Relaxed structures: amorphous Fe71W15B14

A learned potential made each cell by melting and quenching, and DFT then relaxed it at 0 K.

A cell of the glass, with its volume free (14 B, 71 Fe and 15 W atoms), relaxed in r2SCAN:
100
Lattice="10.511 0 0 0 10.511 0 0 0 10.511" pbc="T T T"
Fe 7.469 9.693 0.181
Fe 0.858 10.192 0.314
B 10.071 1.671 0.373
Fe 10.485 3.69 0.495
W 1.889 5.814 0.508
Fe 8.286 4.656 0.622
Fe 3.026 0.898 0.69
Fe 5.701 7.99 0.737
W 7.769 1.788 0.756
W 4.802 2.594 0.885
Fe 5.99 5.5 0.932
W 2.858 8.676 1.168
B 3.41 4.401 1.358
Fe 0.272 8.045 1.524
B 8.835 8.784 1.455
B 6.697 3.636 1.555
Fe 8.219 6.883 1.645
Fe 9.553 0.131 1.746
Fe 5.9 0.273 1.737
B 1.597 3.977 1.77
Fe 1.084 1.77 1.861
Fe 3.941 6.524 1.903
W 10.343 5.513 2.304
B 1.723 6.95 2.431
Fe 9.358 2.79 2.546
Fe 7.22 9.01 2.703
Fe 3.036 2.826 2.76
Fe 3.817 0.645 2.911
Fe 1.574 10.087 2.898
Fe 6.538 2.246 3.098
W 5.022 4.38 3.1
Fe 6.181 6.819 3.103
W 4.722 8.83 3.102
Fe 7.681 4.501 3.332
Fe 2.475 5.262 3.346
W 9.626 8.922 3.636
Fe 8.039 0.539 3.656
Fe 0.945 3.445 3.756
B 4.252 6.525 3.959
Fe 2.578 7.983 3.965
Fe 10.501 0.996 4.131
B 4.519 2.262 4.185
Fe 8.229 6.66 4.194
Fe 0.594 6.71 4.449
Fe 5.672 0.372 4.476
Fe 9.796 4.673 4.754
Fe 2.255 1.538 4.875
W 8.732 2.452 5.248
Fe 7.121 8.957 5.195
Fe 3.524 10.024 5.163
Fe 6.132 3.123 5.285
Fe 3.558 3.887 5.28
W 5.8 5.62 5.373
Fe 4.925 8 5.537
W 1.049 9.458 5.487
B 0.548 2.734 5.632
Fe 2.995 6.338 5.638
Fe 9.119 10.366 5.912
Fe 1.304 4.781 6.044
Fe 8.012 4.975 6.145
W 9.333 7.783 6.067
Fe 6.937 0.845 6.344
Fe 4.433 1.732 6.331
B 1.136 7.347 6.45
Fe 0.216 1.19 7.008
Fe 2.515 0.477 7.249
Fe 9.929 3.489 7.217
Fe 7.094 6.927 7.187
Fe 2.286 2.894 7.286
B 3.071 4.795 7.25
W 3.009 8.423 7.255
Fe 5.061 10.188 7.327
Fe 10.234 5.956 7.389
B 8.65 1.372 7.487
Fe 7.291 3.061 7.462
Fe 4.954 3.842 7.487
Fe 4.474 6.271 7.457
Fe 0.155 8.908 7.869
W 7.89 9.382 7.921
Fe 2.032 6.297 8.184
B 8.982 7.392 8.31
Fe 8.33 5.03 8.636
Fe 5.63 8.303 8.628
B 0.988 0.015 8.688
Fe 6.821 1.077 8.932
Fe 4.194 1.758 8.879
Fe 0.861 4.382 8.875
Fe 5.924 5.73 9.11
Fe 9.037 2.737 9.238
Fe 9.471 0.414 9.293
Fe 2.928 9.874 9.292
W 1.445 1.898 9.549
Fe 3.652 4.407 9.526
Fe 1.409 8.034 9.628
Fe 6.419 3.435 9.696
Fe 3.848 7.165 9.779
Fe 7.588 7.193 9.827
Fe 9.506 8.639 10.037
Fe 10.014 6.243 10.056
Fe 5.056 10.147 10.113

A cell of the glass, with its volume free (14 B, 71 Fe and 15 W atoms), relaxed in r2SCAN:
100
Lattice="10.52 0 0 0 10.52 0 0 0 10.52" pbc="T T T"
W 5.44 6.927 0.177
Fe 1.57 7.976 0.204
B 3.551 8.566 0.159
B 6.113 9.859 0.402
W 0.317 10.23 0.351
Fe 10.334 5.04 0.508
W 6.388 1.627 0.6
Fe 2.782 5.604 0.577
W 3.715 2.562 0.779
Fe 9.77 7.783 0.787
Fe 8.855 1.289 0.926
Fe 7.332 8.254 1.22
W 5.718 4.395 1.283
W 7.994 5.758 1.341
Fe 2.735 10.238 1.499
Fe 1.049 1.702 1.634
B 7.257 10.362 1.634
B 2.864 7.948 1.727
Fe 4.903 8.695 1.769
Fe 1.419 3.981 2.001
W 9.405 3.309 2.123
Fe 1.095 6.566 2.178
Fe 9.121 9.775 2.151
Fe 4.954 0.396 2.436
B 3.674 4.245 2.41
Fe 4.087 6.265 2.356
Fe 0.838 8.854 2.656
Fe 7.526 1.55 3.024
Fe 9.002 7.403 3.035
Fe 5.425 2.585 3.074
W 6.293 6.911 3.253
Fe 9.949 1.15 3.383
W 2.972 2.393 3.457
Fe 7.478 4.579 3.513
Fe 10.099 5.149 3.629
Fe 7.186 9.378 3.627
Fe 1.55 0.335 3.788
B 5.11 9.24 3.8
W 3.155 8.107 3.893
W 2.358 5.288 4.069
B 8.845 2.994 4.333
Fe 4.792 4.379 4.39
B 4.559 6.419 4.479
Fe 9.612 9.376 4.498
Fe 0.552 3.005 4.599
Fe 0.243 7.167 4.726
Fe 5.948 0.535 4.76
Fe 3.63 10.461 4.866
Fe 8.383 0.853 5.153
Fe 6.849 3.024 5.184
B 2.15 1.65 5.432
W 8.079 7.353 5.372
Fe 1.423 9.148 5.495
B 2.06 7.074 5.556
Fe 5.467 8.174 5.554
Fe 4.443 2.114 5.706
Fe 8.869 4.817 5.663
Fe 6.302 5.625 5.825
Fe 0.253 0.692 5.985
Fe 2.701 3.631 5.978
Fe 3.645 6.068 6.224
Fe 0.83 5.127 6.294
Fe 7.201 9.638 6.387
Fe 9.309 2.536 6.526
Fe 9.578 9.137 6.838
Fe 3.465 8.619 6.92
Fe 6.733 1.526 7.041
Fe 4.767 0.099 7.112
Fe 4.989 4.063 7.096
Fe 2.443 0.614 7.202
Fe 9.755 6.725 7.246
B 8.674 0.499 7.262
B 7.915 5.879 7.321
Fe 7.453 3.774 7.445
Fe 1.392 7.51 7.377
B 1.049 9.57 7.456
Fe 1.063 2.706 7.621
B 5.576 8.786 7.589
Fe 5.192 6.769 7.844
Fe 2.556 5.003 8.05
Fe 7.446 7.915 8.051
Fe 3.511 2.497 8.329
Fe 10.485 0.519 8.422
W 9.713 4.421 8.412
Fe 6.334 10.38 8.812
Fe 8.31 1.761 8.9
Fe 10.388 8.525 8.958
Fe 5.78 2.712 9.061
Fe 3.297 7.198 9.082
Fe 2.331 9.551 9.126
W 6.675 5.294 9.158
Fe 0.79 6.218 9.299
Fe 4.277 4.613 9.554
Fe 8.794 6.563 9.581
Fe 2.01 1.313 9.783
Fe 1.739 3.762 9.899
W 8.345 9.715 9.972
Fe 10.336 2.494 10.089
Fe 4.311 0.138 10.15
Fe 8.031 3.59 10.382

A cell of the glass, with its volume free (14 B, 71 Fe and 15 W atoms), relaxed in r2SCAN:
100
Lattice="10.5049 0 0 0 10.5049 0 0 0 10.5049" pbc="T T T"
B 0.665 0.453 0.056
W 9.447 6.239 0.192
Fe 1.124 4.581 0.334
Fe 8.382 8.838 0.525
Fe 1.501 7.022 0.715
W 3.599 3.193 0.817
B 7.503 4.895 0.757
Fe 3.889 7.425 0.93
Fe 7.567 2.549 1.027
Fe 2.188 9.394 1.033
Fe 6.639 0.254 1.18
Fe 4.138 0.521 1.443
Fe 1.938 1.384 1.383
Fe 6.029 8.45 1.363
W 10.113 2.137 1.496
Fe 5.428 5.375 1.521
B 8.588 0.486 1.742
Fe 9.21 4.352 1.934
Fe 10.489 10.171 1.937
Fe 3.009 5.486 2.06
W 7.784 6.691 2.137
Fe 5.542 2.417 2.184
Fe 10.157 7.923 2.296
B 4.034 8.954 2.33
Fe 0.475 5.724 2.514
Fe 1.615 3.558 2.651
Fe 2.363 7.621 3.021
W 7.837 9.286 3.137
Fe 5.206 7.194 3.227
Fe 7.576 1.601 3.291
Fe 3.477 1.892 3.281
W 7.115 4.259 3.261
Fe 2.529 10.049 3.319
W 5.378 10.383 3.529
Fe 4.309 4.169 3.607
Fe 1.032 1.277 3.678
B 0.655 9.117 3.848
W 9.863 3.382 4.066
B 0.517 7.246 4.122
Fe 9.45 0.55 4.286
Fe 9.422 5.961 4.257
Fe 7.2 6.816 4.599
W 1.741 5.325 4.693
Fe 4.019 8.638 4.81
Fe 5.542 2.229 4.907
B 6.357 8.723 4.856
Fe 2.132 2.844 4.974
Fe 4.025 6.126 5.003
Fe 9.43 8.487 5.059
B 8.062 4.705 5.159
Fe 7.303 0.161 5.307
Fe 3.425 0.61 5.315
Fe 1.856 8.069 5.43
Fe 7.93 2.519 5.714
Fe 6.1 4.76 5.687
Fe 0.931 10.27 5.709
Fe 0.041 1.99 6.17
Fe 3.948 3.788 6.163
Fe 5.636 7.311 6.301
Fe 9.596 4.291 6.377
Fe 0.317 6.439 6.405
Fe 5.386 9.789 6.479
Fe 8.328 6.373 6.658
Fe 9.098 0.2 6.788
Fe 7.637 8.728 6.885
Fe 1.395 4.012 6.953
Fe 2.243 1.675 7.12
Fe 3.03 9.611 7.248
Fe 4.579 1.426 7.276
W 2.961 6.11 7.3
B 1.695 7.895 7.421
Fe 10.231 8.507 7.386
Fe 6.23 3.166 7.619
Fe 6.998 0.778 7.842
Fe 9.026 2.513 8.007
Fe 5.369 5.474 7.983
B 6.784 7.108 8.109
W 0.53 0.155 8.359
Fe 10.152 4.839 8.531
Fe 4.788 7.922 8.489
B 4.922 10.236 8.466
W 3.587 3.431 8.698
Fe 7.665 5.001 8.707
B 8.853 9.551 8.704
Fe 8.675 7.472 8.817
B 1.798 4.774 8.852
Fe 0.901 6.67 8.936
Fe 6.745 9.263 9.25
B 7.414 2.579 9.315
Fe 2.428 8.432 9.294
W 0.845 2.511 9.43
W 2.934 0.722 9.492
Fe 8.781 0.793 9.939
W 5.487 1.509 9.869
Fe 3.578 5.704 9.938
Fe 5.899 4.045 10.093
Fe 0.052 8.842 10.139
Fe 9.056 3.635 10.155
Fe 6.511 6.708 10.205
Fe 4.541 9.42 10.362

A cell of the glass, with its volume free (14 B, 71 Fe and 15 W atoms), relaxed in r2SCAN:
100
Lattice="10.5208 0 0 0 10.5208 0 0 0 10.5208" pbc="T T T"
W 9.196 3.985 0.29
W 6.645 7.503 0.324
W 6.654 4.683 0.379
Fe 9.639 7.995 0.42
B 5.671 0.707 0.487
B 5.61 2.572 0.54
Fe 1.531 8.871 0.451
Fe 7.872 10.102 0.662
Fe 4.56 5.97 1.05
Fe 3.725 1.844 1.094
Fe 1.562 0.694 1.194
Fe 0.815 2.929 1.214
Fe 0.537 5.731 1.248
Fe 2.66 4.587 1.5
Fe 3.834 9.85 1.531
Fe 8.877 1.743 1.686
Fe 8.671 5.953 1.791
B 4.88 7.906 1.761
Fe 10.07 9.971 1.806
W 2.668 7.399 2.059
Fe 6.134 9.54 2.099
Fe 6.399 1.5 2.319
Fe 4.918 3.669 2.398
Fe 8.206 8.187 2.496
Fe 7.453 3.72 2.611
Fe 6.349 6.314 2.873
Fe 2.267 2.762 3.033
Fe 9.982 3.836 3.009
W 0.138 7.706 3.033
W 1.93 9.808 3.265
Fe 3.953 1.062 3.392
W 10.504 1.409 3.509
Fe 8.195 10.376 3.514
Fe 4.001 5.729 3.553
W 1.389 5.396 3.673
Fe 4.479 8.709 3.667
W 8.7 5.641 4.219
B 5.423 2.387 4.253
Fe 5.944 0.289 4.528
Fe 6.794 8.365 4.46
Fe 7.635 2.197 4.617
B 1.011 3.212 4.616
Fe 6.027 4.467 4.58
Fe 2.476 7.757 4.697
Fe 10.508 9.705 4.944
Fe 3.493 3.327 5.014
Fe 9.021 7.954 5.022
B 9.153 0.781 5.161
Fe 1.888 1.227 5.183
B 4.273 1.411 5.45
Fe 4.751 7.153 5.461
Fe 3.655 10.004 5.456
Fe 0.004 4.755 5.64
Fe 9.743 2.672 5.67
Fe 2.836 5.537 5.77
Fe 7.072 6.378 5.834
Fe 0.603 7.141 5.844
B 5.453 9.151 5.89
W 7.73 10.084 6.334
Fe 5.574 2.744 6.396
W 7.799 4.11 6.587
Fe 1.464 3.148 6.716
W 1.709 9.364 6.729
Fe 5.211 5.241 6.84
B 7.971 7.892 6.831
Fe 5.558 0.506 6.942
Fe 10.325 0.865 7.073
Fe 9.309 6.313 7.128
Fe 9.779 8.913 7.233
Fe 2.933 1.229 7.348
W 1.228 5.505 7.695
Fe 3.182 7.159 7.68
Fe 7.802 1.778 7.762
Fe 3.565 3.694 7.751
W 5.919 7.815 7.79
Fe 4.131 9.46 7.796
Fe 9.878 3.653 8.092
B 0.935 2.027 8.314
Fe 7.426 5.784 8.506
Fe 5.998 3.68 8.609
Fe 0.616 7.828 8.671
B 3.046 5.217 8.922
Fe 8.311 8.078 8.931
B 7.962 3.656 8.955
B 2.435 8.73 8.959
Fe 8.837 10.432 8.99
W 4.897 1.595 9.05
Fe 0.943 10.396 9.089
Fe 4.937 5.905 9.171
Fe 6.193 9.831 9.45
Fe 10.108 5.943 9.535
Fe 2.331 2.036 9.714
Fe 1.275 4.08 9.703
Fe 10.147 1.766 9.88
Fe 3.316 10.414 9.896
Fe 2.243 6.613 10.112
Fe 4.18 8.167 10.144
Fe 7.426 1.925 10.23
Fe 4.073 3.911 10.25
B 8.307 6.242 10.318
